Relaxed structures from a DFT study of the aqueous equilibrium [Al(H2O)6]³⁺ + C4H4O4²⁻ ⇌ [Al(C4H4O4)(H2O)5]⁺ + H2O; ligand, in any protonation state: succinate

They can include metastable forms and fragments. Learned potentials proposed many of the starting structures.

A dissolved species (1 Al, 4 C, 14 H and 9 O atoms, charge +1, singlet), relaxed in B3LYP-D4 in a continuum of water:
28
pbc="F F F"
Al 1.178 0.357 -0.491
O 0.044 -0.395 0.743
C -0.62 0.096 1.74
O -0.188 1.038 2.432
C -1.98 -0.515 2.007
C -2.481 -1.447 0.897
C -2.286 -0.858 -0.497
O -1.85 -1.607 -1.421
O -2.522 0.38 -0.658
H -2.672 0.323 2.179
H -1.92 -1.059 2.965
H -3.558 -1.633 1.047
H -1.975 -2.421 0.939
O 2.593 -0.837 0.092
O 0.684 -0.951 -1.813
O 1.725 1.687 0.785
O 2.427 1.087 -1.747
O -0.23 1.478 -1.159
H 1.094 1.619 1.571
H 3.524 -0.576 -0.006
H -1.18 1.125 -1.065
H -0.282 -1.24 -1.773
H 2.827 1.966 -1.63
H 1.22 -1.759 -1.858
H -0.14 1.842 -2.054
H 2.304 0.944 -2.701
H 1.761 2.62 0.514
H 2.503 -1.263 0.961

A dissolved species (1 Al, 4 C, 14 H and 9 O atoms, charge +1, singlet), relaxed in B3LYP-D4 in a continuum of water:
28
pbc="F F F"
Al -0.203 -0.162 1.298
O -0.119 1.04 -0.136
C 0.926 1.38 -0.814
O 2.042 1.575 -0.291
C 0.751 1.445 -2.313
C 0.559 0.021 -2.889
C -0.837 -0.538 -2.678
O -1.779 -0.189 -3.38
O -1.026 -1.441 -1.73
H 1.645 1.895 -2.762
H -0.12 2.072 -2.558
H 1.314 -0.661 -2.473
H 0.708 0.073 -3.976
O -1.027 1.232 2.411
O -2.039 -0.563 0.769
O -0.419 -1.322 2.854
O 0.429 -1.56 0.32
O 1.483 0.489 1.971
H -0.514 1.593 3.154
H -1.947 1.147 2.712
H -2.532 -1.202 1.311
H -2.13 -0.854 -0.162
H 0.04 -2.179 2.84
H -0.367 -0.976 3.761
H -0.273 -1.53 -1.017
H 1.39 -1.616 0.229
H 1.93 0.982 1.208
H 2.116 -0.149 2.339

A dissolved species (1 Al, 4 C, 12 H and 8 O atoms, charge +1, singlet), relaxed in B3LYP-D4 in a continuum of water:
25
pbc="F F F"
Al 0.342 -0.742 0.677
O -0.78 0.74 0.736
C -0.456 1.863 0.153
O 0.448 2.593 0.583
C -1.161 2.149 -1.155
C -0.485 1.348 -2.31
C -0.374 -0.115 -1.935
O -1.222 -0.949 -2.284
O 0.611 -0.419 -1.132
H -2.215 1.849 -1.072
H -1.104 3.22 -1.391
H -1.092 1.461 -3.218
H 0.522 1.75 -2.491
O -0.093 -1.108 2.524
O 1.569 -2.232 0.744
O 1.868 0.354 1.166
O -1.042 -2.011 0.213
H 0.449 -1.724 3.045
H -0.328 -0.362 3.102
H 1.287 -3.081 0.364
H 2.499 -2.101 0.487
H 1.616 1.313 1.152
H 2.306 0.184 2.018
H -1.319 -1.912 -0.734
H -1.845 -2.068 0.757

A dissolved species (1 Al, 4 C, 14 H and 9 O atoms, charge +1, singlet), relaxed in B3LYP-D4 in a continuum of water:
28
pbc="F F F"
Al 1.32 0.051 -0.144
O -0.237 -0.467 0.676
C -0.963 0.064 1.608
O -0.472 0.718 2.547
C -2.461 -0.124 1.481
C -2.912 -0.693 0.131
C -2.234 -0.009 -1.053
O -1.812 -0.722 -2.011
O -2.077 1.25 -1.001
H -2.917 0.857 1.682
H -2.786 -0.783 2.303
H -4.002 -0.555 0.033
H -2.715 -1.772 0.07
O 2.178 -1.569 0.493
O 0.822 -0.832 -1.782
O 1.885 0.964 1.454
O 2.989 0.512 -0.96
O 0.482 1.639 -0.826
H 1.092 0.988 2.078
H 2.968 -1.919 0.048
H 0.883 2.077 -1.594
H 1.127 -1.744 -1.918
H 3.618 1.129 -0.548
H -0.167 -0.817 -1.98
H -0.521 1.593 -0.988
H 3.056 0.622 -1.924
H 2.231 1.87 1.383
H 1.623 -2.327 0.741

A dissolved species with 12 outer waters (1 Al, 4 C, 38 H and 21 O atoms, charge +1, singlet), relaxed in B3LYP-D4 in a continuum of water:
64
pbc="F F F"
Al 0.426 0.737 0.482
O -0.56 -0.017 1.895
C -1.229 0.543 2.856
O -0.877 1.607 3.395
C -2.495 -0.169 3.289
C -2.898 -1.334 2.384
C -2.93 -0.967 0.907
O -2.498 -1.821 0.065
O -3.36 0.173 0.573
H -3.286 0.595 3.345
H -2.344 -0.523 4.322
H -3.911 -1.672 2.661
H -2.226 -2.191 2.519
O 1.919 -0.391 0.834
O -0.216 -0.569 -0.736
O 1.12 2.038 1.687
O 1.306 1.611 -0.949
O -1.161 1.806 0.1
H 0.501 2.132 2.458
H 2.818 -0.08 1.114
H -2.009 1.327 0.26
H -1.025 -1.095 -0.525
H 2.262 1.881 -0.885
H 0.418 -1.136 -1.253
H -1.252 2.197 -0.815
H 1.073 1.401 -1.895
H 1.457 2.935 1.394
H 1.893 -1.376 0.763
O -0.492 -1.318 -3.926
H 0.128 -1.821 -3.365
H -1.371 -1.408 -3.474
O -1.572 2.629 -2.389
H -0.849 2.184 -2.898
H -1.539 3.568 -2.625
O 1.503 -2.15 -2.04
H 2.307 -1.666 -2.284
H 1.722 -2.622 -1.2
O 2.193 4.271 0.776
H 2.644 4.804 1.448
H 2.909 3.796 0.294
O -2.932 -1.538 -2.685
H -2.788 -1.724 -1.728
H -3.299 -0.624 -2.658
O 0.453 1.153 -3.434
H 0.101 0.242 -3.652
H 0.977 1.436 -4.198
O 1.668 -3.083 0.515
H 0.738 -3.447 0.55
H 2.264 -3.805 0.766
O 3.798 2.426 -0.504
H 4.14 1.792 0.168
H 4.476 2.497 -1.192
O -0.877 -3.925 0.605
H -1.505 -3.169 0.46
H -1.088 -4.562 -0.094
O 0.726 -2.224 3.284
H 1.222 -2.683 2.587
H 0.278 -1.51 2.792
O -3.856 1 -2.044
H -3.708 0.702 -1.116
H -3.117 1.619 -2.222
O 4.337 0.584 1.474
H 5.089 -0.025 1.395
H 4.402 0.958 2.368

A dissolved species with 12 outer waters (1 Al, 4 C, 38 H and 21 O atoms, charge +1, singlet), relaxed in B3LYP-D4 in a continuum of water:
64
pbc="F F F"
Al -0.249 0.375 0.805
O -0.394 1.435 -0.774
C 0.53 1.949 -1.514
O 1.661 2.247 -1.071
C 0.221 2.117 -2.982
C 0.505 0.805 -3.754
C -0.484 -0.307 -3.421
O -1.644 -0.238 -3.903
O -0.099 -1.253 -2.66
H 0.862 2.91 -3.388
H -0.831 2.407 -3.112
H 1.53 0.466 -3.553
H 0.417 1.026 -4.828
O -1.195 1.649 1.853
O -1.871 -0.486 0.385
O -0.108 -0.712 2.365
O 0.729 -0.944 -0.224
O 1.408 1.233 1.303
H -0.707 2.434 2.207
H -2.146 1.912 1.658
H -2.081 -1.358 0.836
H -2.341 -0.494 -0.494
H 0.487 -1.506 2.403
H 0.019 -0.22 3.225
H 0.423 -1.027 -1.182
H 1.726 -0.925 -0.285
H 1.754 1.69 0.483
H 2.121 0.614 1.656
O -0.009 -3.62 0.261
H 0.298 -2.694 0.158
H -0.424 -3.807 -0.615
O 0.509 3.565 2.664
H 1.18 2.905 2.403
H 0.667 3.738 3.605
O -3.09 2.156 -1.349
H -3.423 1.27 -1.599
H -2.135 1.986 -1.198
O 3.93 1.141 -2.168
H 3.16 1.676 -1.867
H 4.713 1.646 -1.9
O -3.676 2.292 1.279
H -3.573 2.313 0.29
H -3.906 3.198 1.536
O 0.236 0.654 4.628
H 1.169 0.646 4.899
H 0.061 1.579 4.392
O 3.249 -0.496 2.095
H 3.513 -0.705 1.17
H 2.756 -1.295 2.371
O 3.382 -0.984 -0.591
H 3.661 -0.246 -1.196
H 3.705 -1.805 -0.992
O -3.311 -0.574 -1.858
H -3.948 -1.302 -1.915
H -2.762 -0.601 -2.689
O -2.351 -2.863 1.438
H -2.296 -2.864 2.406
H -1.496 -3.256 1.124
O -1.257 -3.651 -2.218
H -2.21 -3.553 -2.073
H -0.936 -2.735 -2.434
O 1.575 -2.802 2.574
H 1.28 -3.448 1.906
H 1.516 -3.262 3.425
